Relaxed surfaces of Dy2PbN (P63/mmc)

Miller indices refer to the conventional cell with roughly a = 3.6 Å, c = 15.6 Å. A slab's termination, or an adsorbate's site, needn't be the most stable one. Unless it was free, the lattice is the bulk crystal's, which may come from another functional.

A (10-10) slab (12 Dy, 6 N and 6 Pb atoms), relaxed in RPBE with the first 14 atoms held:
24
Lattice="3.59 0 0 0 15.7859 0 0 0 25.7034" pbc="T T F"
Pb 0 3.946 10.779
Dy 0 9.202 10.779
Dy 0 14.477 10.779
Dy 1.795 1.309 11.815
Dy 1.795 6.584 11.815
Pb 1.795 11.839 11.815
N 0 0 12.852
N 0 7.893 12.852
Pb 1.795 3.946 13.888
Dy 1.795 9.202 13.888
Dy 1.795 14.477 13.888
Dy 0 1.309 14.924
Dy 0 6.584 14.924
Pb 0 11.839 14.924
Pb 1.795 3.946 7.759
Dy 0 1.286 8.788
Dy 0 6.607 8.788
N 1.795 0.08 9.757
N 1.795 7.813 9.757
N 1.795 7.973 15.946
N 1.795 15.706 15.946
Dy 0 9.178 16.916
Dy 0 14.5 16.916
Pb 1.795 11.839 17.944

A (10-10) slab (12 Dy, 6 N and 6 Pb atoms), relaxed in RPBE with the first 16 atoms held:
24
Lattice="3.59 0 0 0 15.7859 0 0 0 25.7034" pbc="T T F"
Pb 1.795 3.946 6.509
Dy 0 1.286 7.538
Dy 0 6.607 7.538
N 1.795 0.08 8.507
N 1.795 7.813 8.507
Pb 0 3.946 9.529
Dy 0 9.202 9.529
Dy 0 14.477 9.529
Dy 1.795 1.309 10.565
Dy 1.795 6.584 10.565
Pb 1.795 11.839 10.565
N 0 0 11.602
N 0 7.893 11.602
Pb 1.795 3.946 12.638
Dy 1.795 9.202 12.638
Dy 1.795 14.477 12.638
Dy 0 1.309 13.641
Dy 0 6.584 13.641
Pb 0 11.839 13.767
N 1.795 7.971 14.69
N 1.795 15.708 14.69
Dy 0 9.157 15.673
Dy 0 14.522 15.673
Pb 1.795 11.839 16.747

A (10-10) slab with N added as an adsorbate (24 Dy, 13 N and 12 Pb atoms), relaxed in RPBE with the first 32 atoms held:
49
Lattice="7.18 0 0 0 15.7859 0 0 0 25.7034" pbc="T T F"
Pb 1.795 3.946 6.509
Pb 5.385 3.946 6.509
Dy 0 1.286 7.538
Dy 3.59 1.286 7.538
Dy 0 6.607 7.538
Dy 3.59 6.607 7.538
N 1.795 0.08 8.507
N 5.385 0.08 8.507
N 1.795 7.813 8.507
N 5.385 7.813 8.507
Pb 0 3.946 9.529
Pb 3.59 3.946 9.529
Dy 0 9.202 9.529
Dy 3.59 9.202 9.529
Dy 0 14.477 9.529
Dy 3.59 14.477 9.529
Dy 1.795 1.309 10.565
Dy 5.385 1.309 10.565
Dy 1.795 6.584 10.565
Dy 5.385 6.584 10.565
Pb 1.795 11.839 10.565
Pb 5.385 11.839 10.565
N 0 0 11.602
N 3.59 0 11.602
N 0 7.893 11.602
N 3.59 7.893 11.602
Pb 1.795 3.946 12.638
Pb 5.385 3.946 12.638
Dy 1.795 9.202 12.638
Dy 5.385 9.202 12.638
Dy 1.795 14.477 12.638
Dy 5.385 14.477 12.638
Dy 0 6.557 13.616
Dy 3.59 6.559 13.614
Dy 0 1.338 13.718
Pb 0 11.872 14.049
Pb 3.59 11.929 14.106
N 1.685 0.073 14.346
N 5.495 0.073 14.346
Dy 3.59 1.267 14.534
N 1.796 7.911 14.644
N 5.384 7.911 14.644
Dy 0 9.049 15.703
Dy 3.59 9.059 15.697
Dy 1.863 14.819 16.282
Dy 5.317 14.819 16.282
N 3.59 0.221 16.531
Pb 1.791 11.58 17.005
Pb 5.389 11.58 17.005

A (10-10) slab with N added as an adsorbate (24 Dy, 13 N and 12 Pb atoms), relaxed in RPBE with the first 32 atoms held:
49
Lattice="7.18 0 0 0 15.7859 0 0 0 25.7034" pbc="T T F"
Pb 1.795 3.946 6.509
Pb 5.385 3.946 6.509
Dy 0 1.286 7.538
Dy 3.59 1.286 7.538
Dy 0 6.607 7.538
Dy 3.59 6.607 7.538
N 1.795 0.08 8.507
N 5.385 0.08 8.507
N 1.795 7.813 8.507
N 5.385 7.813 8.507
Pb 0 3.946 9.529
Pb 3.59 3.946 9.529
Dy 0 9.202 9.529
Dy 3.59 9.202 9.529
Dy 0 14.477 9.529
Dy 3.59 14.477 9.529
Dy 1.795 1.309 10.565
Dy 5.385 1.309 10.565
Dy 1.795 6.584 10.565
Dy 5.385 6.584 10.565
Pb 1.795 11.839 10.565
Pb 5.385 11.839 10.565
N 0 0 11.602
N 3.59 0 11.602
N 0 7.893 11.602
N 3.59 7.893 11.602
Pb 1.795 3.946 12.638
Pb 5.385 3.946 12.638
Dy 1.795 9.202 12.638
Dy 5.385 9.202 12.638
Dy 1.795 14.477 12.638
Dy 5.385 14.477 12.638
Dy 0.004 1.318 13.635
Dy 3.586 1.318 13.635
Dy 3.595 6.589 13.68
Dy 7.174 6.589 13.68
Pb 0.038 11.845 13.821
Pb 3.553 11.845 13.82
N 5.385 7.815 14.53
N 1.795 7.925 14.581
N 1.794 15.719 14.699
N 5.384 15.738 14.705
Dy 3.619 14.545 15.637
Dy 7.15 14.546 15.637
Dy 0.115 9.21 15.829
Dy 3.475 9.21 15.83
Pb 5.385 11.899 16.752
Pb 1.794 11.995 16.948
N 1.795 9.767 17.051

A (10-10) slab (24 Dy, 12 N and 12 Pb atoms), relaxed in RPBE with the first 32 atoms held:
48
Lattice="7.18 0 0 0 15.7859 0 0 0 25.7034" pbc="T T F"
Pb 1.795 3.946 6.509
Pb 5.385 3.946 6.509
Dy 0 1.286 7.538
Dy 3.59 1.286 7.538
Dy 0 6.607 7.538
Dy 3.59 6.607 7.538
N 1.795 0.08 8.507
N 5.385 0.08 8.507
N 1.795 7.813 8.507
N 5.385 7.813 8.507
Pb 0 3.946 9.529
Pb 3.59 3.946 9.529
Dy 0 9.202 9.529
Dy 3.59 9.202 9.529
Dy 0 14.477 9.529
Dy 3.59 14.477 9.529
Dy 1.795 1.309 10.565
Dy 5.385 1.309 10.565
Dy 1.795 6.584 10.565
Dy 5.385 6.584 10.565
Pb 1.795 11.839 10.565
Pb 5.385 11.839 10.565
N 0 0 11.602
N 3.59 0 11.602
N 0 7.893 11.602
N 3.59 7.893 11.602
Pb 1.795 3.946 12.638
Pb 5.385 3.946 12.638
Dy 1.795 9.202 12.638
Dy 5.385 9.202 12.638
Dy 1.795 14.477 12.638
Dy 5.385 14.477 12.638
Dy 0 6.545 13.603
Dy 3.59 6.545 13.604
Dy 0 1.326 13.726
Dy 3.59 1.327 13.727
Pb 0 11.927 14.196
Pb 3.59 11.928 14.197
N 1.795 0.134 14.399
N 5.385 0.134 14.399
N 1.795 7.878 14.643
N 5.385 7.878 14.643
Dy 0 9.003 15.708
Dy 3.59 9.005 15.709
Dy 1.795 14.586 16.096
Dy 5.385 14.586 16.096
Pb 1.792 11.485 17.111
Pb 5.388 11.485 17.111

A (10-10) slab (16 Dy, 8 N and 8 Pb atoms), relaxed in r2SCAN:
32
Lattice="3.545 0 0 0 15.4683 0 0 0 28.6438" pbc="T T F"
Pb 1.773 3.867 7.773
Dy 0 1.326 8.795
Dy 0 6.408 8.795
N 1.773 0.168 9.798
N 1.773 7.566 9.798
Pb 0 3.867 10.767
Dy 0 8.961 10.771
Dy 0 14.241 10.771
Pb 1.773 11.601 11.489
Dy 1.773 1.362 11.84
Dy 1.773 6.372 11.84
N 0 0.018 12.784
N 0 7.716 12.784
Dy 1.773 9.027 13.768
Dy 1.773 14.176 13.768
Pb 1.773 3.867 13.968
Pb 0 11.601 14.676
Dy 0 1.293 14.875
Dy 0 6.441 14.875
N 1.773 7.753 15.859
N 1.773 15.45 15.859
Dy 0 9.097 16.804
Dy 0 14.106 16.804
Pb 0 3.867 17.155
Dy 1.773 1.227 17.873
Dy 1.773 6.507 17.873
Pb 1.773 11.601 17.877
N 0 7.902 18.846
N 0 15.3 18.846
Dy 1.773 9.06 19.849
Dy 1.773 14.143 19.849
Pb 0 11.601 20.871

A (10-11) slab (16 Dy, 8 N and 8 Pb atoms), relaxed in r2SCAN with the first 13 atoms held:
32
Lattice="3.545 0 0 1.7725 15.77 0 0 0 28.3903" pbc="T T F"
N 3.545 6.391 11.937
Pb 1.773 2.398 12.188
Dy 1.773 15.446 12.691
Dy 1.773 7.461 13.193
N 3.545 13.977 13.443
Dy 3.545 4.723 13.693
Dy 1.773 12.508 14.195
Pb 3.545 9.785 14.698
N 1.773 5.793 14.948
Pb 3.545 1.801 15.199
Dy 3.545 14.848 15.702
Dy 3.545 6.863 16.204
N 1.773 13.379 16.454
Dy 3.545 5.919 7.846
Pb 3.545 2.954 8.944
N 1.773 6.832 8.932
Dy 1.773 0.3 9.734
Dy 3.545 8.009 10.229
N 1.773 14.731 10.467
Dy 1.773 5.242 10.709
Dy 3.545 13.145 11.193
Pb 1.773 10.434 11.465
Dy 1.773 4.118 16.8
Dy 3.545 11.868 17.148
Pb 1.773 9.165 17.737
N 3.545 5.383 17.952
Pb 1.773 1.272 18.234
Dy 1.773 14.223 18.649
Dy 1.773 6.275 19.195
N 3.545 12.667 19.371
Dy 1.773 11.334 20.125
Pb 3.545 8.625 20.651

A (20-21) slab (28 Dy, 14 N and 14 Pb atoms), relaxed in r2SCAN with the first 25 atoms held:
56
Lattice="3.545 0 0 1.7725 31.0885 0 0 0 28.0701" pbc="T T F"
Dy 1.773 16.175 11.745
N 3.545 7.09 11.871
Dy 3.545 29.093 11.998
Dy 1.773 21.296 12.253
Pb 1.773 3.141 12.508
N 3.545 14.786 12.635
Pb 1.773 26.432 12.762
Dy 1.773 8.277 13.017
Dy 3.545 0.48 13.272
N 3.545 22.483 13.399
Dy 1.773 13.397 13.526
Dy 3.545 5.6 13.78
Pb 1.773 18.533 14.035
N 3.545 30.179 14.163
Pb 3.545 10.736 14.29
Dy 1.773 23.67 14.545
Dy 3.545 15.872 14.8
N 1.773 6.787 14.926
Dy 1.773 28.79 15.053
Dy 3.545 20.992 15.308
Pb 3.545 2.838 15.563
N 1.773 14.483 15.69
Pb 3.545 26.129 15.817
Dy 3.545 7.974 16.073
Dy 1.773 0.176 16.327
Dy 3.545 6.196 7.851
Pb 1.773 19.148 8.017
Dy 3.545 16.441 8.736
N 1.773 7.219 8.838
Pb 3.545 3.348 9.287
Dy 3.545 21.647 9.264
N 1.773 15.199 9.616
Dy 3.545 8.528 10.012
Dy 1.773 0.767 10.281
N 1.773 22.709 10.364
Dy 3.545 13.709 10.5
Dy 1.773 5.832 10.767
Pb 3.545 18.848 10.904
Pb 1.773 11.046 11.036
N 1.773 30.59 11.133
Dy 3.545 23.976 11.506
N 1.773 22.356 16.406
Dy 3.545 13.048 16.521
Dy 1.773 5.302 16.797
Pb 3.545 18.324 17.075
N 1.773 29.793 17.189
Pb 1.773 10.409 17.358
Dy 3.545 23.334 17.55
Dy 1.773 15.534 17.784
N 3.545 6.564 17.945
Dy 3.545 28.515 18.036
N 3.545 14.054 18.656
Pb 1.773 25.841 18.752
Dy 1.773 7.633 19.053
Dy 1.773 12.798 19.533
Pb 3.545 10.121 20.286

A (10-12) slab (16 Dy, 8 N and 8 Pb atoms), relaxed in r2SCAN:
32
Lattice="3.545 0 0 0 16.6424 0 0 0 26.758" pbc="T T F"
Dy 0 5.084 7.752
Pb 0 2.046 8.353
Dy 1.773 15.998 8.779
N 1.773 5.736 9.004
N 0 14.552 9.277
Pb 0 9.952 9.456
Dy 1.773 12.871 9.661
Dy 0 6.801 10.378
Dy 1.773 3.948 10.535
Pb 1.773 0.947 11.562
Dy 0 14.883 11.61
N 0 4.88 11.926
N 1.773 13.277 11.972
Pb 1.773 8.93 12.194
Dy 0 11.695 12.377
Dy 1.773 5.779 13.269
Dy 0 2.935 13.489
Dy 1.773 13.661 14.381
Pb 0 16.426 14.564
N 1.773 3.833 14.832
N 0 12.079 14.786
Dy 1.773 10.473 15.148
Pb 0 7.766 15.196
Dy 0 4.765 16.223
Dy 1.773 1.913 16.379
Dy 0 12.484 17.097
Pb 1.773 15.404 17.302
N 1.773 10.804 17.48
N 0 2.977 17.754
Dy 0 9.358 17.979
Pb 1.773 6.667 18.405
Dy 1.773 3.63 19.006
